Relaxed structures from a DFT study of CH3N(CH)NH adsorbed on Pt(111)

They can include metastable forms and reference structures, such as a clean host or a free molecule. Learned potentials proposed many of the starting structures, and made any amorphous part.

A slab (C2H5N2Pt76), relaxed in rev-vdW-DF2 with the first 38 atoms held:
85
Lattice="12.1874 0 0 -6.0937 10.5546 0 0 0 25" pbc="T T F"
Pt 0 0 6
Pt 4.811 0.555 6
Pt 9.622 1.111 6
Pt 2.245 1.667 6
Pt 7.056 2.222 6
Pt -0.321 2.777 6
Pt 4.49 3.333 6
Pt 9.301 3.889 6
Pt 1.924 4.444 6
Pt 6.735 5 6
Pt -0.641 5.555 6
Pt 4.169 6.111 6
Pt -3.207 6.666 6
Pt 1.604 7.222 6
Pt 6.414 7.777 6
Pt -0.962 8.333 6
Pt 3.849 8.888 6
Pt -3.528 9.444 6
Pt 1.283 9.999 6
Pt 3.207 0.37 8.283
Pt 8.018 0.926 8.283
Pt 0.641 1.481 8.283
Pt 5.452 2.037 8.283
Pt 10.263 2.592 8.283
Pt 2.886 3.148 8.283
Pt 7.697 3.703 8.283
Pt 0.321 4.259 8.283
Pt 5.132 4.814 8.283
Pt -2.245 5.37 8.283
Pt 2.566 5.925 8.283
Pt 7.377 6.481 8.283
Pt 0 7.036 8.283
Pt 4.811 7.592 8.283
Pt -2.566 8.147 8.283
Pt 2.245 8.703 8.283
Pt -5.132 9.258 8.283
Pt -0.321 9.814 8.283
Pt 4.49 10.369 8.283
Pt 6.431 0.749 10.539
Pt 11.234 1.313 10.544
Pt 3.861 1.857 10.532
Pt 1.307 2.975 10.526
Pt 6.127 3.52 10.537
Pt -1.285 4.101 10.524
Pt 3.548 4.638 10.527
Pt 8.347 5.194 10.535
Pt 0.972 5.754 10.53
Pt 5.787 6.305 10.54
Pt -1.605 6.878 10.536
Pt -4.173 7.984 10.535
Pt 0.647 8.534 10.539
Pt -1.932 9.652 10.538
Pt 1.561 0.193 10.612
Pt 8.698 2.375 10.612
Pt 3.223 7.427 10.558
Pt 5.441 9.087 10.588
Pt 2.91 10.18 10.587
Pt 4.84 0.605 12.844
Pt 2.32 1.743 12.849
Pt -0.254 2.928 12.774
Pt 4.538 3.363 12.831
Pt 1.968 4.495 12.832
Pt 6.766 5.039 12.844
Pt -0.633 5.632 12.832
Pt 4.205 6.085 12.826
Pt -3.188 6.727 12.839
Pt 1.58 7.233 12.824
Pt 6.462 7.807 12.826
Pt -0.953 8.389 12.836
Pt 1.281 10.05 12.826
Pt 0.094 0.122 12.917
Pt 9.649 1.259 12.916
Pt 7.072 2.274 12.859
Pt 9.322 3.997 12.851
Pt 3.826 8.809 12.913
Pt -3.487 9.488 12.853
N 10.923 0.599 14.49
C 3.917 9.031 14.824
H 11.262 1.38 15.061
N 4.39 10.136 15.353
H 3.591 8.282 15.552
C 4.505 10.421 16.78
H 11.655 0.038 17.035
H 10.004 0.758 17.022
H 4.126 9.562 17.342

A slab (C2H5N2Pt76), relaxed in rev-vdW-DF2 with the first 38 atoms held:
85
Lattice="12.1874 0 0 -6.0937 10.5546 0 0 0 25" pbc="T T F"
Pt 0 0 6
Pt 4.811 0.555 6
Pt 9.622 1.111 6
Pt 2.245 1.667 6
Pt 7.056 2.222 6
Pt -0.321 2.777 6
Pt 4.49 3.333 6
Pt 9.301 3.889 6
Pt 1.924 4.444 6
Pt 6.735 5 6
Pt -0.641 5.555 6
Pt 4.169 6.111 6
Pt -3.207 6.666 6
Pt 1.604 7.222 6
Pt 6.414 7.777 6
Pt -0.962 8.333 6
Pt 3.849 8.888 6
Pt -3.528 9.444 6
Pt 1.283 9.999 6
Pt 3.207 0.37 8.283
Pt 8.018 0.926 8.283
Pt 0.641 1.481 8.283
Pt 5.452 2.037 8.283
Pt 10.263 2.592 8.283
Pt 2.886 3.148 8.283
Pt 7.697 3.703 8.283
Pt 0.321 4.259 8.283
Pt 5.132 4.814 8.283
Pt -2.245 5.37 8.283
Pt 2.566 5.925 8.283
Pt 7.377 6.481 8.283
Pt 0 7.036 8.283
Pt 4.811 7.592 8.283
Pt -2.566 8.147 8.283
Pt 2.245 8.703 8.283
Pt -5.132 9.258 8.283
Pt -0.321 9.814 8.283
Pt 4.49 10.369 8.283
Pt 1.608 0.18 10.527
Pt 6.415 0.743 10.542
Pt 11.226 1.293 10.537
Pt 3.848 1.854 10.532
Pt 8.659 2.412 10.535
Pt 1.283 2.963 10.54
Pt 6.102 3.526 10.537
Pt -1.281 4.069 10.533
Pt 3.53 4.633 10.539
Pt 0.966 5.741 10.534
Pt 5.78 6.299 10.543
Pt 3.208 7.411 10.534
Pt 5.462 9.069 10.537
Pt 2.885 10.181 10.533
Pt 8.358 5.208 10.579
Pt -1.601 6.853 10.573
Pt -4.148 7.943 10.587
Pt 0.621 8.513 10.582
Pt -1.914 9.617 10.577
Pt -0.006 0.021 12.835
Pt 4.812 0.603 12.825
Pt 9.63 1.118 12.832
Pt 2.249 1.691 12.834
Pt 7.062 2.239 12.837
Pt -0.314 2.779 12.836
Pt 4.493 3.354 12.832
Pt 9.307 3.874 12.827
Pt 1.94 4.45 12.837
Pt 6.725 5.003 12.833
Pt -0.604 5.526 12.805
Pt 4.179 6.124 12.836
Pt 1.639 7.22 12.835
Pt 6.396 7.802 12.84
Pt 3.85 8.905 12.834
Pt -3.563 9.504 12.819
Pt 1.309 10.027 12.831
Pt -0.941 8.357 12.925
Pt -3.214 6.683 12.98
C -2.87 6.682 14.895
N -1.147 8.318 14.931
H -0.253 8.363 15.432
N -1.925 7.352 15.521
H -3.466 6.045 15.554
C -1.682 7.193 16.959
H -0.669 6.788 17.107
H -2.417 6.498 17.375
H -1.768 8.173 17.447

A slab (C2H5N2Pt76), relaxed in rev-vdW-DF2 with the first 38 atoms held:
85
Lattice="12.1874 0 0 -6.0937 10.5546 0 0 0 25" pbc="T T F"
Pt 0 0 6
Pt 4.811 0.555 6
Pt 9.622 1.111 6
Pt 2.245 1.667 6
Pt 7.056 2.222 6
Pt -0.321 2.777 6
Pt 4.49 3.333 6
Pt 9.301 3.889 6
Pt 1.924 4.444 6
Pt 6.735 5 6
Pt -0.641 5.555 6
Pt 4.169 6.111 6
Pt -3.207 6.666 6
Pt 1.604 7.222 6
Pt 6.414 7.777 6
Pt -0.962 8.333 6
Pt 3.849 8.888 6
Pt -3.528 9.444 6
Pt 1.283 9.999 6
Pt 3.207 0.37 8.283
Pt 8.018 0.926 8.283
Pt 0.641 1.481 8.283
Pt 5.452 2.037 8.283
Pt 10.263 2.592 8.283
Pt 2.886 3.148 8.283
Pt 7.697 3.703 8.283
Pt 0.321 4.259 8.283
Pt 5.132 4.814 8.283
Pt -2.245 5.37 8.283
Pt 2.566 5.925 8.283
Pt 7.377 6.481 8.283
Pt 0 7.036 8.283
Pt 4.811 7.592 8.283
Pt -2.566 8.147 8.283
Pt 2.245 8.703 8.283
Pt -5.132 9.258 8.283
Pt -0.321 9.814 8.283
Pt 4.49 10.369 8.283
Pt 1.608 0.174 10.534
Pt 6.415 0.725 10.527
Pt 11.235 1.288 10.536
Pt 3.851 1.846 10.535
Pt 8.663 2.396 10.529
Pt 1.303 2.964 10.543
Pt 6.094 3.5 10.53
Pt -1.267 4.066 10.537
Pt 8.353 5.175 10.527
Pt 0.979 5.733 10.534
Pt -1.607 6.845 10.536
Pt 0.641 8.504 10.539
Pt -1.939 9.608 10.541
Pt 3.555 4.653 10.58
Pt 5.778 6.291 10.566
Pt 3.225 7.405 10.59
Pt -4.212 7.945 10.589
Pt 5.449 9.059 10.588
Pt 2.899 10.161 10.558
Pt 0.04 0.021 12.818
Pt 4.812 0.531 12.828
Pt 9.636 1.144 12.821
Pt 2.268 1.652 12.836
Pt 7.071 2.185 12.835
Pt -0.291 2.779 12.833
Pt 4.508 3.284 12.841
Pt 9.34 3.872 12.834
Pt 1.957 4.441 12.844
Pt 6.81 4.903 12.787
Pt -0.619 5.54 12.832
Pt -3.168 6.632 12.842
Pt 1.579 7.193 12.829
Pt -0.968 8.319 12.841
Pt -3.53 9.414 12.846
Pt 1.243 9.999 12.826
Pt 3.804 8.934 12.875
Pt 4.231 6.042 12.964
Pt 6.458 7.715 12.99
C 5.327 6.926 14.547
N 3.948 8.802 14.849
H 5.857 6.189 15.158
N 4.576 7.744 15.36
H 3.224 9.166 15.475
C 4.348 7.443 16.772
H 3.325 7.055 16.903
H 5.069 6.687 17.095
H 4.482 8.357 17.365

A slab (C2H5N2Pt76), relaxed in rev-vdW-DF2 with the first 38 atoms held:
85
Lattice="12.1874 0 0 -6.0937 10.5546 0 0 0 25" pbc="T T F"
Pt 0 0 6
Pt 4.811 0.555 6
Pt 9.622 1.111 6
Pt 2.245 1.667 6
Pt 7.056 2.222 6
Pt -0.321 2.777 6
Pt 4.49 3.333 6
Pt 9.301 3.889 6
Pt 1.924 4.444 6
Pt 6.735 5 6
Pt -0.641 5.555 6
Pt 4.169 6.111 6
Pt -3.207 6.666 6
Pt 1.604 7.222 6
Pt 6.414 7.777 6
Pt -0.962 8.333 6
Pt 3.849 8.888 6
Pt -3.528 9.444 6
Pt 1.283 9.999 6
Pt 3.207 0.37 8.283
Pt 8.018 0.926 8.283
Pt 0.641 1.481 8.283
Pt 5.452 2.037 8.283
Pt 10.263 2.592 8.283
Pt 2.886 3.148 8.283
Pt 7.697 3.703 8.283
Pt 0.321 4.259 8.283
Pt 5.132 4.814 8.283
Pt -2.245 5.37 8.283
Pt 2.566 5.925 8.283
Pt 7.377 6.481 8.283
Pt 0 7.036 8.283
Pt 4.811 7.592 8.283
Pt -2.566 8.147 8.283
Pt 2.245 8.703 8.283
Pt -5.132 9.258 8.283
Pt -0.321 9.814 8.283
Pt 4.49 10.369 8.283
Pt 1.604 0.169 10.527
Pt 6.424 0.732 10.536
Pt 11.227 1.289 10.535
Pt 3.852 1.84 10.529
Pt 8.68 2.408 10.543
Pt 1.283 2.943 10.529
Pt 6.109 3.51 10.537
Pt 3.542 4.619 10.527
Pt 8.355 5.177 10.534
Pt 5.77 6.289 10.536
Pt -4.17 7.948 10.539
Pt 5.437 9.052 10.541
Pt 2.891 10.173 10.534
Pt -1.256 4.097 10.58
Pt 0.967 5.735 10.566
Pt -1.586 6.849 10.59
Pt 3.164 7.389 10.589
Pt 0.638 8.503 10.589
Pt -1.912 9.605 10.558
Pt 4.824 0.588 12.821
Pt 9.644 1.095 12.836
Pt 2.26 1.628 12.835
Pt 7.085 2.222 12.833
Pt -0.303 2.728 12.841
Pt 4.529 3.316 12.834
Pt 9.333 3.884 12.844
Pt 1.998 4.346 12.787
Pt 6.757 4.984 12.832
Pt 4.208 6.076 12.842
Pt -3.232 6.636 12.828
Pt 6.408 7.763 12.841
Pt 3.845 8.857 12.846
Pt -3.568 9.443 12.826
Pt 1.322 10.019 12.818
Pt 6.094 10.529 12.828
Pt -1.008 8.378 12.875
Pt -0.581 5.484 12.963
Pt 1.646 7.159 12.991
C 0.514 6.369 14.546
N -0.866 8.243 14.85
H 1.043 5.631 15.157
N -0.241 7.183 15.359
H -1.596 8.602 15.473
C -0.48 6.873 16.767
H -1.505 6.49 16.89
H 0.236 6.111 17.09
H -0.344 7.783 17.369

A slab (C2H5N2Pt76), relaxed in rev-vdW-DF2 with the first 38 atoms held:
85
Lattice="12.1874 0 0 -6.0937 10.5546 0 0 0 25" pbc="T T F"
Pt 0 0 6
Pt 4.811 0.555 6
Pt 9.622 1.111 6
Pt 2.245 1.667 6
Pt 7.056 2.222 6
Pt -0.321 2.777 6
Pt 4.49 3.333 6
Pt 9.301 3.889 6
Pt 1.924 4.444 6
Pt 6.735 5 6
Pt -0.641 5.555 6
Pt 4.169 6.111 6
Pt -3.207 6.666 6
Pt 1.604 7.222 6
Pt 6.414 7.777 6
Pt -0.962 8.333 6
Pt 3.849 8.888 6
Pt -3.528 9.444 6
Pt 1.283 9.999 6
Pt 3.207 0.37 8.283
Pt 8.018 0.926 8.283
Pt 0.641 1.481 8.283
Pt 5.452 2.037 8.283
Pt 10.263 2.592 8.283
Pt 2.886 3.148 8.283
Pt 7.697 3.703 8.283
Pt 0.321 4.259 8.283
Pt 5.132 4.814 8.283
Pt -2.245 5.37 8.283
Pt 2.566 5.925 8.283
Pt 7.377 6.481 8.283
Pt 0 7.036 8.283
Pt 4.811 7.592 8.283
Pt -2.566 8.147 8.283
Pt 2.245 8.703 8.283
Pt -5.132 9.258 8.283
Pt -0.321 9.814 8.283
Pt 4.49 10.369 8.283
Pt 1.588 0.192 10.531
Pt 11.185 1.326 10.544
Pt 3.832 1.839 10.514
Pt 1.269 2.973 10.54
Pt -1.299 4.091 10.53
Pt 0.983 5.747 10.542
Pt 5.77 6.312 10.533
Pt -1.574 6.86 10.527
Pt -4.152 7.973 10.532
Pt 0.688 8.526 10.542
Pt 5.437 9.101 10.523
Pt -1.903 9.626 10.517
Pt 2.886 10.201 10.543
Pt 6.431 0.774 10.573
Pt 8.604 2.435 10.61
Pt 6.082 3.531 10.583
Pt 3.541 4.619 10.576
Pt 8.318 5.205 10.585
Pt 3.249 7.373 10.618
Pt -0.027 0.067 12.828
Pt 4.811 0.512 12.789
Pt 2.179 1.669 12.833
Pt -0.336 2.823 12.837
Pt 4.389 3.216 12.835
Pt 1.928 4.466 12.84
Pt 6.901 5.203 12.829
Pt -0.586 5.598 12.841
Pt -3.087 6.767 12.841
Pt 6.442 7.927 12.778
Pt -0.895 8.371 12.826
Pt -3.51 9.491 12.825
Pt 1.303 10.051 12.848
Pt 9.574 1.188 12.861
Pt 9.367 3.958 12.86
Pt 1.647 7.246 12.864
Pt 3.848 8.967 12.85
Pt 4.225 6.14 12.972
Pt 7.016 2.407 13.082
C 5.585 3.009 14.499
N 5.71 5.376 14.477
H 5.935 6.145 15.119
H 5.357 2.187 15.187
N 5.592 4.203 15.206
H 3.791 4.525 16.257
C 4.858 4.327 16.462
H 4.963 3.395 17.028
H 5.279 5.154 17.051
